Relaxed structures: F-43m GaP(110) on Pmc21 InGaN2(100) [wurtzite (11-20)]

3 cells of GaP(110) on 2 of InGaN2(100), with [001] along [001]; the film is strained by +1.5% and +0.3% in the plane and −0.2% along its normal. The learned potential PET-MAD placed the film on the substrate, for up to three pairs of terminations. DFT then relaxed up to 6 Å on each side of the interface, with the rest of the substrate held and the rest of the film rigid, and the same atoms of each slab alone.

The strained slab of F-43m GaP(110) alone (30 Ga and 30 P atoms), relaxed in r2SCAN+rVV10:
60
Lattice="5.4497 0 0 0 11.697 0 0 0 30.72" pbc="T T F"
P 1.82 0.579 6.552
P 1.82 4.478 6.551
P 1.823 8.376 6.55
Ga 0.698 2.53 7.143
Ga 0.698 6.428 7.141
Ga 0.699 10.325 7.141
Ga 3.048 0.578 8.585
Ga 3.047 4.478 8.585
Ga 3.048 8.377 8.584
P 4.392 2.528 8.667
P 4.394 6.426 8.665
P 4.394 10.325 8.665
P 1.694 0.576 10.555
Ga 0.338 2.526 10.59
P 1.692 4.476 10.556
Ga 0.338 6.427 10.589
P 1.695 8.376 10.555
Ga 0.337 10.324 10.589
Ga 3.047 0.571 12.482
P 4.397 2.521 12.482
Ga 3.047 4.47 12.482
P 4.397 6.42 12.482
Ga 3.047 8.369 12.482
P 4.397 10.319 12.482
P 1.672 0.572 14.4
Ga 0.322 2.521 14.4
P 1.672 4.471 14.4
Ga 0.322 6.42 14.4
P 1.672 8.37 14.4
Ga 0.322 10.319 14.4
Ga 3.047 0.571 16.317
P 4.397 2.521 16.317
Ga 3.047 4.47 16.317
P 4.397 6.42 16.317
Ga 3.047 8.369 16.317
P 4.397 10.319 16.317
P 1.672 0.572 18.234
Ga 0.322 2.521 18.234
P 1.672 4.471 18.234
Ga 0.322 6.42 18.234
P 1.672 8.37 18.234
Ga 0.322 10.319 18.234
Ga 3.061 0.572 20.128
Ga 3.061 4.471 20.128
Ga 3.061 8.37 20.128
P 4.42 2.521 20.163
P 4.42 6.42 20.163
P 4.42 10.319 20.163
P 1.673 0.57 22.056
Ga 0.324 2.519 22.131
P 1.673 4.468 22.056
Ga 0.324 6.418 22.131
P 1.673 8.367 22.056
Ga 0.324 10.317 22.131
Ga 3.428 0.568 23.581
Ga 3.428 4.467 23.581
Ga 3.428 8.366 23.581
P 4.554 2.516 24.17
P 4.554 6.415 24.17
P 4.554 10.314 24.17

The interface (58 Ga, 28 In, 56 N and 30 P atoms), relaxed in r2SCAN+rVV10:
172
Lattice="5.4497 0 0 0 11.697 0 0 0 56" pbc="T T F"
N 4.89 1.085 7.556
N 2.165 4.765 7.556
N 4.89 6.934 7.556
N 2.165 10.613 7.556
In 2.839 0.889 7.664
In 0.112 4.96 7.661
In 2.839 6.738 7.664
In 0.112 10.808 7.661
Ga 0.002 1.978 9.174
N 1.946 2.096 9.166
N 4.671 3.754 9.164
Ga 2.727 3.872 9.173
Ga 0.002 7.827 9.174
N 1.946 7.945 9.166
N 4.671 9.603 9.164
Ga 2.727 9.72 9.173
In 2.729 1.014 10.873
N 4.904 1.08 10.872
In 0.004 4.834 10.872
N 2.178 4.769 10.873
In 2.729 6.862 10.873
N 4.904 6.928 10.872
N 2.178 10.617 10.873
In 0.004 10.683 10.872
Ga 0.007 1.987 12.533
N 1.951 2.085 12.533
N 4.676 3.763 12.533
Ga 2.732 3.862 12.533
Ga 0.007 7.835 12.533
N 1.951 7.934 12.533
N 4.676 9.612 12.533
Ga 2.732 9.71 12.533
In 2.726 1.012 14.204
N 4.896 1.078 14.204
In 0.001 4.837 14.204
N 2.172 4.771 14.204
In 2.726 6.86 14.204
N 4.896 6.926 14.204
N 2.172 10.619 14.204
In 0.001 10.685 14.204
Ga 0.007 1.987 15.874
N 1.951 2.085 15.874
N 4.676 3.763 15.874
Ga 2.732 3.862 15.874
Ga 0.007 7.835 15.874
N 1.951 7.934 15.874
N 4.676 9.612 15.874
Ga 2.732 9.71 15.874
In 2.726 1.012 17.545
N 4.896 1.078 17.545
In 0.001 4.837 17.545
N 2.172 4.771 17.545
In 2.726 6.86 17.545
N 4.896 6.926 17.545
N 2.172 10.619 17.545
In 0.001 10.685 17.545
Ga 0.007 1.987 19.215
N 1.951 2.085 19.215
N 4.676 3.763 19.215
Ga 2.732 3.862 19.215
Ga 0.007 7.835 19.215
N 1.951 7.934 19.215
N 4.676 9.612 19.215
Ga 2.732 9.71 19.215
In 2.726 1.012 20.886
N 4.896 1.078 20.886
In 0.001 4.837 20.886
N 2.172 4.771 20.886
In 2.726 6.86 20.886
N 4.896 6.926 20.886
N 2.172 10.619 20.886
In 0.001 10.685 20.886
Ga 0.007 1.987 22.556
N 1.951 2.085 22.556
N 4.676 3.763 22.556
Ga 2.732 3.862 22.556
Ga 0.007 7.835 22.556
N 1.951 7.934 22.556
N 4.676 9.612 22.556
Ga 2.732 9.71 22.556
In 2.726 1.012 24.227
N 4.896 1.078 24.227
In 0.001 4.837 24.227
N 2.172 4.771 24.227
In 2.726 6.86 24.227
N 4.896 6.926 24.227
N 2.172 10.619 24.227
In 0.001 10.685 24.227
Ga 0.021 2.043 25.803
Ga 2.749 9.66 25.847
N 1.96 2.126 25.922
Ga 2.732 3.906 25.921
Ga 0.013 7.817 25.859
N 4.686 9.581 25.875
N 4.69 3.818 25.988
N 1.961 7.874 25.976
N 4.869 1.007 27.369
N 2.191 10.638 27.401
N 4.832 6.955 27.5
In 0.061 10.638 27.519
In 2.721 0.967 27.552
N 2.151 4.759 27.647
In 5.408 4.896 27.735
In 2.662 6.914 27.787
Ga 5.428 2.025 28.793
Ga 5.305 7.93 29.117
Ga 2.776 10.113 29.241
N 1.865 1.956 29.301
Ga 2.681 3.818 29.287
N 4.721 9.797 29.297
N 4.606 3.595 29.407
N 1.938 8.269 29.365
P 1.289 1.203 30.843
Ga 0.365 10.504 30.791
P 1.659 4.918 31.117
Ga 0.083 6.685 31.136
P 1.624 8.474 31.091
Ga 0.039 3.28 31.22
P 4.347 10.767 32.74
Ga 2.856 0.949 32.76
Ga 3.085 8.766 32.881
P 4.133 2.937 33.022
Ga 2.877 4.903 33.083
P 4.291 6.759 33.071
P 1.556 0.953 34.771
Ga 0.184 2.875 34.847
P 1.585 8.806 34.77
Ga 0.162 10.733 34.77
P 1.477 4.858 34.915
Ga 0.25 6.855 34.896
Ga 2.915 0.974 36.745
P 4.266 2.924 36.745
Ga 2.915 4.873 36.745
P 4.266 6.823 36.745
Ga 2.915 8.772 36.745
P 4.266 10.722 36.745
P 1.541 0.974 38.662
Ga 0.191 2.923 38.662
P 1.541 4.873 38.662
Ga 0.191 6.822 38.662
P 1.541 8.772 38.662
Ga 0.191 10.721 38.662
Ga 2.915 0.974 40.579
P 4.266 2.924 40.58
Ga 2.915 4.873 40.579
P 4.266 6.823 40.58
Ga 2.915 8.772 40.579
P 4.266 10.722 40.58
P 1.541 0.974 42.497
Ga 0.191 2.923 42.497
P 1.541 4.873 42.497
Ga 0.191 6.822 42.497
P 1.541 8.772 42.497
Ga 0.191 10.721 42.497
Ga 2.929 0.974 44.39
P 4.288 2.924 44.425
Ga 2.929 4.873 44.39
P 4.288 6.823 44.425
Ga 2.929 8.772 44.39
P 4.288 10.722 44.425
P 1.541 0.972 46.318
P 1.541 4.871 46.318
P 1.541 8.77 46.318
Ga 0.192 2.921 46.394
Ga 0.192 6.82 46.394
Ga 0.192 10.719 46.394
Ga 3.297 0.97 47.844
Ga 3.297 4.869 47.844
Ga 3.297 8.768 47.844
P 4.423 2.918 48.432
P 4.423 6.818 48.432
P 4.423 10.717 48.432
